Relaxed surfaces of Cd2Ta2O7 (Fd-3m)

Miller indices refer to the conventional cell with roughly a = 10.4 Å. A slab's termination, or an adsorbate's site, needn't be the most stable one. Unless it was free, the lattice is the bulk crystal's, which may come from another functional.

A (110) slab (12 Cd, 42 O and 12 Ta atoms), relaxed in r2SCAN+rVV10:
66
Lattice="7.3256 0 0 0 10.36 0 0 0 25.8885" pbc="T T F"
Ta 5.494 2.637 7.534
O 4.124 3.738 7.678
O 6.864 3.738 7.678
O 0.028 6.549 7.74
O 3.635 6.549 7.74
Cd 5.494 7.597 7.98
O 1.831 4.547 9.022
O 5.494 1.786 9.115
Ta 0.071 5.327 9.107
Ta 3.592 5.327 9.107
O 1.831 8.634 9.341
O 5.494 5.601 9.4
O 5.494 9.215 9.391
O 1.831 1.213 9.495
Cd 0.133 10.289 9.577
Cd 3.529 10.289 9.577
O 4.025 3.74 10.502
O 6.964 3.74 10.502
O 0.432 6.43 10.629
O 3.231 6.43 10.629
Cd 1.831 2.747 11.013
Ta 1.831 7.821 11.003
Ta 5.494 2.74 11.141
Cd 5.494 7.879 11.264
O 4.169 1.269 11.523
O 6.819 1.269 11.523
O 0.354 9.002 11.576
O 3.309 9.002 11.576
Ta 3.68 0.054 12.944
Ta 7.308 0.054 12.944
O 1.831 0.656 12.944
O 5.494 3.43 12.944
O 1.831 3.94 12.944
Cd 0.13 5.382 12.944
Cd 3.533 5.382 12.944
O 5.494 6.461 12.944
O 1.831 7.055 12.944
O 5.494 9.602 12.944
O 0.354 9.002 14.313
O 3.309 9.002 14.313
O 4.169 1.269 14.366
O 6.819 1.269 14.366
Cd 5.494 7.879 14.624
Ta 5.494 2.74 14.748
Cd 1.831 2.747 14.875
Ta 1.831 7.821 14.885
O 0.432 6.43 15.259
O 3.231 6.43 15.259
O 4.025 3.74 15.387
O 6.964 3.74 15.387
Cd 0.133 10.289 16.312
Cd 3.529 10.289 16.312
O 1.831 1.213 16.393
O 5.494 5.601 16.488
O 1.831 8.634 16.548
O 5.494 9.215 16.498
O 5.494 1.786 16.773
Ta 0.071 5.327 16.781
Ta 3.592 5.327 16.781
O 1.831 4.547 16.866
Cd 5.494 7.597 17.909
O 0.028 6.549 18.148
O 3.635 6.549 18.148
O 4.124 3.738 18.21
O 6.864 3.738 18.21
Ta 5.494 2.637 18.354

A (110) slab (20 Cd, 70 O and 20 Ta atoms), relaxed in r2SCAN+rVV10 with the first 34 atoms held:
110
Lattice="7.3256 0 0 0 10.36 0 0 0 33.2141" pbc="T T F"
O 4.076 1.295 14.362
O 6.912 1.295 14.362
O 0.413 9.065 14.362
O 3.25 9.065 14.362
Cd 1.831 2.59 14.776
Ta 5.494 2.59 14.776
Ta 1.831 7.77 14.776
Cd 5.494 7.77 14.776
O 4.076 3.885 15.189
O 6.912 3.885 15.189
O 0.413 6.475 15.189
O 3.25 6.475 15.189
Cd 0 0 16.607
Cd 3.663 0 16.607
O 1.831 1.295 16.607
O 5.494 1.879 16.607
O 1.831 4.469 16.607
Ta 0 5.18 16.607
Ta 3.663 5.18 16.607
O 5.494 5.891 16.607
O 1.831 8.481 16.607
O 5.494 9.065 16.607
O 4.076 3.885 18.025
O 6.912 3.885 18.025
O 0.413 6.475 18.025
O 3.25 6.475 18.025
Cd 1.831 2.59 18.438
Ta 5.494 2.59 18.438
Ta 1.831 7.77 18.438
Cd 5.494 7.77 18.438
O 4.076 1.295 18.852
O 6.912 1.295 18.852
O 0.413 9.065 18.852
O 3.25 9.065 18.852
Ta 5.494 2.599 7.503
O 4.125 3.699 7.674
O 6.864 3.699 7.674
O 0.022 6.491 7.761
O 3.641 6.491 7.761
Cd 5.494 7.543 8.007
O 1.831 4.5 9.032
O 5.494 1.695 9.053
Ta 0.064 5.262 9.124
Ta 3.598 5.262 9.124
O 1.831 8.576 9.343
O 5.494 5.568 9.444
O 5.494 9.137 9.445
O 1.831 1.142 9.471
Cd 0.119 10.242 9.58
Cd 3.543 10.242 9.58
O 4.023 3.662 10.471
O 6.966 3.662 10.471
O 0.438 6.365 10.656
O 3.224 6.365 10.656
Cd 1.831 2.676 10.991
Ta 1.831 7.75 10.982
Ta 5.494 2.659 11.136
Cd 5.494 7.82 11.315
O 4.173 1.19 11.499
O 6.815 1.19 11.499
O 0.364 8.941 11.608
O 3.299 8.941 11.608
O 1.831 0.674 12.906
O 5.494 3.329 12.902
O 1.831 3.877 12.929
Ta 3.666 10.352 12.947
Ta 7.323 10.352 12.947
Cd 0.082 5.263 12.956
Cd 3.581 5.263 12.956
O 5.494 6.425 12.986
O 1.831 7.024 12.953
O 5.494 9.602 13.031
O 5.494 6.425 20.228
O 5.494 9.602 20.183
O 1.831 0.674 20.308
O 5.494 3.329 20.312
O 1.831 3.877 20.285
Cd 0.082 5.263 20.258
Cd 3.581 5.263 20.258
O 1.831 7.024 20.261
Ta 3.666 10.352 20.267
Ta 7.323 10.352 20.267
O 0.364 8.941 21.606
O 3.299 8.941 21.606
O 4.173 1.19 21.715
O 6.815 1.19 21.715
Cd 5.494 7.82 21.899
Ta 5.494 2.659 22.078
Cd 1.831 2.676 22.223
Ta 1.831 7.75 22.232
O 0.438 6.365 22.559
O 3.224 6.365 22.559
O 4.023 3.662 22.743
O 6.966 3.662 22.743
Cd 0.119 10.242 23.634
Cd 3.543 10.242 23.634
O 1.831 1.142 23.743
O 5.494 5.568 23.77
O 5.494 9.137 23.769
O 1.831 8.576 23.871
Ta 0.064 5.262 24.09
Ta 3.598 5.262 24.09
O 5.494 1.695 24.161
O 1.831 4.5 24.182
Cd 5.494 7.543 25.207
O 4.125 3.699 25.541
O 6.864 3.699 25.541
O 0.022 6.491 25.453
O 3.641 6.491 25.453
Ta 5.494 2.599 25.711
